Relaxed point defects in AsTeSe (C2/m)

Each is one defect in a periodic cell, named by the atoms that it adds and removes. Nearby atoms may have rearranged, and its site needn't be the most stable one. Unless it was free, the lattice is the bulk crystal's, which may come from another functional.

Ge in place of one As atom (As15GeSe16Te16, charge +1), relaxed in r2SCAN+rVV10:
48
Lattice="2.6216 7.9861 -7.5368 -2.6216 7.9861 7.5368 8.4434 0 8.0975" pbc="T T T"
Ge 3.052 8.031 -4.779
Se 5.455 7.961 -4.265
Se 2.705 6.024 -2.883
Se 2.678 10.062 -2.88
As 5.049 6.03 -2.428
As 5.019 9.931 -2.429
Te 4.366 3.924 -0.458
Te 4.372 7.943 -0.45
Te 4.346 11.972 -0.445
Te 1.095 2.041 0.735
Te 1.139 6.027 0.721
Te 1.151 10.059 0.721
Te 1.108 14.058 0.769
Te 6.727 8.03 0.989
As 0.46 4.014 2.664
As 0.488 8.018 2.666
As 0.475 12.028 2.687
As 6.018 5.977 2.921
As 6.011 9.986 2.924
Se 2.774 3.951 3.204
Se 2.801 7.951 3.196
Se 2.793 11.956 3.205
Se 8.325 5.926 3.507
Se 8.323 9.92 3.485
Se 0.096 6.055 4.615
Se 0.101 10.019 4.613
Se 5.608 4.021 4.83
Se 5.638 8.02 4.84
Se 5.628 12.014 4.852
As 2.42 5.958 5.122
As 2.425 9.983 5.129
As 7.91 3.989 5.429
As 7.949 7.98 5.405
As 7.932 11.981 5.437
Te 1.743 7.945 7.07
Te 7.209 1.941 7.356
Te 7.23 5.938 7.362
Te 7.245 9.932 7.36
Te 7.228 13.902 7.371
Te 4.088 4.043 8.515
Te 4.096 8.011 8.525
Te 4.103 12.004 8.526
As 3.388 6.01 10.484
As 3.385 9.968 10.459
Se 5.705 5.946 11.038
Se 5.696 9.907 11.052
Se 3.015 8.011 12.38
As 5.325 7.984 12.954

Ge in place of one As atom (As31GeSe32Te32, charge -1), relaxed in r2SCAN+rVV10:
96
Lattice="8.4434 -7.9861 8.0975 8.4434 7.9861 8.0975 -5.2433 0 15.0736" pbc="T T T"
Ge 0.365 -0.014 2.618
Se 2.785 -0.003 3.25
As 2.387 -1.911 5.096
As 2.386 1.949 5.091
Te 1.7 -0.007 7.098
Te 7.252 -5.99 7.396
Te 7.247 -2.002 7.409
Te 7.249 1.992 7.407
Te 7.261 5.982 7.402
Te 4.125 -3.998 8.503
Te 4.101 0.007 8.472
Te 4.123 4.014 8.501
As -2.1 -0.022 10.16
As 3.442 -2.022 10.435
As 3.441 1.977 10.433
As 8.958 -4.044 10.718
As 8.973 -0.014 10.733
As 8.966 4.018 10.719
Se 0.198 -0.012 10.763
Se 5.738 -2.008 11.039
Se 5.737 1.981 11.036
Se 5.732 5.984 11.049
Se 5.731 -6.008 11.05
Se 11.26 -4.02 11.302
Se 11.276 -0.014 11.303
Se 11.268 3.996 11.302
Se 3.006 -3.97 12.393
Se 3.006 0.015 12.389
Se 3.007 4.002 12.392
Se 8.512 -5.909 12.697
As -0.235 -1.973 12.715
Se 8.541 -1.968 12.681
As -0.235 2.024 12.716
Se 8.543 2.009 12.678
Se 8.515 5.948 12.696
As 5.304 -3.968 12.991
As 5.305 0.024 12.982
As 5.305 4.015 12.991
As 10.835 -1.996 13.276
As 10.837 2.042 13.271
Te -0.921 -0.005 14.665
Te 4.633 -5.995 14.94
Te 4.627 -1.996 14.943
Te 4.629 1.985 14.942
Te 4.634 5.977 14.942
Te 10.179 -4.003 15.215
Te 10.182 -0.006 15.205
Te 10.18 3.987 15.222
Te 1.497 -3.987 16.028
Te 1.49 0.01 16.019
Te 1.497 4.006 16.027
Te 7.032 -5.98 16.314
Te 7.032 -1.987 16.307
Te 7.032 2.004 16.308
Te 7.033 5.994 16.314
Te 12.566 0.007 16.601
As 0.815 -2.005 17.987
As 0.817 1.964 17.985
As 6.349 -4.012 18.26
As 6.354 -0.022 18.259
As 6.348 3.969 18.259
As 11.879 -2.025 18.536
As 11.878 1.981 18.536
Se 3.111 -6 18.578
Se 3.115 -2.004 18.577
Se 3.116 1.973 18.578
Se 3.111 5.974 18.577
Se 8.645 -4.007 18.866
Se 8.652 -0.015 18.857
Se 8.645 3.98 18.863
Se 0.378 -3.968 19.926
Se 0.398 0.013 19.907
Se 0.378 4.004 19.926
Se 5.914 -5.972 20.204
Se 5.921 -1.978 20.208
Se 5.921 2.011 20.207
Se 5.915 6.004 20.203
As 2.673 -3.977 20.541
As 2.696 0.025 20.535
Se 11.453 0.019 20.497
As 2.673 4.029 20.542
As 8.218 -1.972 20.812
As 8.218 2.022 20.811
As 13.755 0.021 21.071
Te 7.535 -3.992 22.763
Te 7.537 -0.005 22.76
Te 7.538 3.983 22.762
Te 4.413 -5.934 23.826
Te 4.421 5.959 23.828
Te 4.399 -1.972 23.856
Te 4.401 1.998 23.857
Te 9.937 0.01 24.129
As 9.256 -2.021 26.081
As 9.257 1.981 26.079
Se 8.826 0.017 28.025
As 11.124 0.026 28.628

Ge in place of one As atom (As31GeSe32Te32, atomic moments summing to 0.7 μB), relaxed in r2SCAN+rVV10:
96
Lattice="8.4434 -7.9861 8.0975 8.4434 7.9861 8.0975 -5.2433 0 15.0736" pbc="T T T"
Ge 0.408 0.004 2.657
Se 2.814 -0.006 3.255
As 2.389 -1.92 5.124
As 2.388 1.954 5.109
Te 1.705 -0.006 7.115
Te 7.239 -5.992 7.402
Te 7.252 -2.007 7.41
Te 7.251 1.981 7.41
Te 7.247 5.969 7.405
Te 4.121 -3.995 8.501
Te 4.112 0.001 8.48
Te 4.117 4 8.493
As -2.094 -0.023 10.17
As 3.444 -2.022 10.436
As 3.441 1.973 10.432
As 8.967 -4.016 10.712
As 8.976 -0.007 10.73
As 8.961 4.015 10.73
Se 0.201 -0.018 10.771
Se 5.739 -2.014 11.043
Se 5.736 1.974 11.041
Se 5.741 -6.019 11.05
Se 5.738 5.978 11.053
Se 11.263 -4.013 11.311
Se 11.273 -0.013 11.324
Se 11.261 3.99 11.316
Se 3.006 -3.981 12.395
Se 3.001 0.011 12.393
Se 3.005 4.006 12.393
Se 8.514 -5.927 12.705
As -0.24 -1.974 12.726
Se 8.533 -1.973 12.675
As -0.242 2.014 12.723
Se 8.534 2.018 12.676
Se 8.517 5.973 12.708
As 5.303 -3.978 12.996
As 5.298 0.017 12.983
As 5.302 4.009 12.991
As 10.825 -1.993 13.277
As 10.825 2.041 13.287
Te -0.918 -0.011 14.675
Te 4.624 -5.998 14.949
Te 4.631 -2.01 14.949
Te 4.632 1.98 14.949
Te 4.626 5.97 14.949
Te 10.164 -4.017 15.223
Te 10.167 -0.01 15.228
Te 10.165 4.001 15.238
Te 1.485 -3.98 16.03
Te 1.498 0 16.019
Te 1.493 3.99 16.028
Te 7.028 -5.986 16.312
Te 7.038 -1.994 16.309
Te 7.037 2.003 16.31
Te 7.03 5.997 16.312
Te 12.567 0.004 16.595
As 0.817 -2.006 17.99
As 0.819 1.954 17.98
As 6.352 -4.017 18.259
As 6.352 -0.022 18.257
As 6.354 3.973 18.265
As 11.886 -2.024 18.542
As 11.888 1.978 18.546
Se 3.108 -6.01 18.583
Se 3.118 -2.012 18.576
Se 3.119 1.967 18.577
Se 3.11 5.968 18.583
Se 8.645 -4.007 18.874
Se 8.647 -0.017 18.871
Se 8.648 3.971 18.872
Se 0.374 -3.974 19.929
Se 0.398 0.009 19.917
Se 0.378 3.999 19.926
Se 5.908 -5.976 20.213
Se 5.91 -1.98 20.209
Se 5.913 2.008 20.208
Se 5.909 6.002 20.213
As 2.668 -3.983 20.541
As 2.697 0.013 20.528
Se 11.449 0.013 20.498
As 2.672 4.011 20.535
As 8.202 -1.98 20.817
As 8.204 2.019 20.821
As 13.748 0.014 21.088
Te 7.527 -4.016 22.772
Te 7.522 -0.006 22.771
Te 7.521 3.999 22.771
Te 4.4 -5.955 23.831
Te 4.4 5.994 23.843
Te 4.409 -1.982 23.852
Te 4.403 2.017 23.859
Te 9.93 0.007 24.126
As 9.257 -2.026 26.083
As 9.255 1.974 26.086
Se 8.82 0.01 28.025
As 11.115 0.017 28.638

One interstitial H atom (As16HSe16Te16, charge +1), loosely relaxed in r2SCAN+rVV10:
49
Lattice="2.6216 7.9861 -7.5368 -2.6216 7.9861 7.5368 8.4434 0 8.0975" pbc="T T T"
As 3.148 7.986 -4.964
Se 5.486 7.958 -4.365
Se 2.765 6.025 -2.967
Se 2.768 10.006 -2.979
As 5.031 10.154 -2.26
As 5.011 5.801 -2.223
Te 4.364 3.934 -0.384
Te 4.372 7.947 -0.403
Te 4.354 11.968 -0.381
Te 1.191 2.05 0.709
Te 1.193 6.031 0.71
Te 1.189 9.993 0.717
Te 1.192 13.962 0.694
Te 6.742 8.006 1.008
As 0.481 7.973 2.634
As 0.486 3.999 2.683
As 0.48 11.953 2.682
As 6.044 5.998 2.945
As 6.046 9.97 2.942
Se 2.803 4.004 3.268
Se 2.792 7.949 3.253
Se 2.796 11.896 3.264
Se 8.349 5.956 3.538
Se 8.349 9.953 3.54
Se 0.103 6.019 4.59
Se 0.099 10.023 4.596
Se 5.66 4.016 4.873
Se 5.64 8.032 4.87
Se 5.655 12.02 4.865
As 2.417 6.005 5.121
As 2.419 9.964 5.108
As 7.961 11.969 5.448
As 7.967 4.027 5.45
As 7.94 7.995 5.469
Te 1.764 7.953 7.13
Te 7.275 1.96 7.383
Te 7.252 5.961 7.402
Te 7.255 9.957 7.404
Te 7.268 13.957 7.385
Te 4.134 4.017 8.54
Te 4.14 8.017 8.543
Te 4.134 12.035 8.549
H 0.77 7.957 9.303
As 3.443 5.979 10.506
As 3.439 9.975 10.52
Se 5.751 5.948 11.064
Se 5.749 9.952 11.07
Se 3.059 8.026 12.415
As 5.374 7.995 12.975

One interstitial H atom (As16HSe16Te16, charge -1), loosely relaxed in r2SCAN+rVV10:
49
Lattice="2.6216 7.9861 -7.5368 -2.6216 7.9861 7.5368 8.4434 0 8.0975" pbc="T T T"
As 3.131 8.007 -4.914
Se 5.428 7.982 -4.31
Se 2.712 10.126 -3.031
Se 2.753 6.03 -2.931
As 5.045 6.04 -2.316
Te 4.297 11.951 -0.478
Te 4.391 3.931 -0.436
Te 4.291 7.877 -0.381
Te 1.161 6.033 0.676
Te 1.141 10.016 0.713
Te 1.151 14.004 0.708
Te 1.181 2.04 0.751
Te 6.653 8.033 1.039
As 0.492 7.949 2.602
As 0.426 3.993 2.696
As 0.492 11.977 2.723
As 6.04 5.94 2.994
As 5.894 9.937 2.978
Se 2.792 7.912 3.203
Se 2.802 11.924 3.213
Se 3.217 3.928 3.447
Se 8.201 9.954 3.531
Se 8.367 5.934 3.556
Se 0.087 5.955 4.521
Se 0.121 10.012 4.604
Se 5.773 3.994 4.892
Se 5.592 7.974 4.908
Se 5.544 12.017 4.912
As 2.476 2.146 5.025
As 2.43 5.879 5.079
As 2.428 9.927 5.165
As 8.135 4.022 5.445
As 7.865 11.983 5.4
As 7.893 7.982 5.508
Te 1.688 7.958 7.091
Te 7.28 2.004 7.408
Te 7.242 5.927 7.361
Te 7.205 9.924 7.419
Te 7.216 13.958 7.412
Te 3.967 4.033 8.598
Te 4.022 7.996 8.567
Te 4.113 12.014 8.565
H 7.355 3.961 10.418
As 3.27 6.029 10.516
As 3.418 10.058 10.569
Se 5.585 5.953 11.066
Se 5.75 9.939 11.097
Se 2.978 8.075 12.463
As 5.289 8.021 13.035
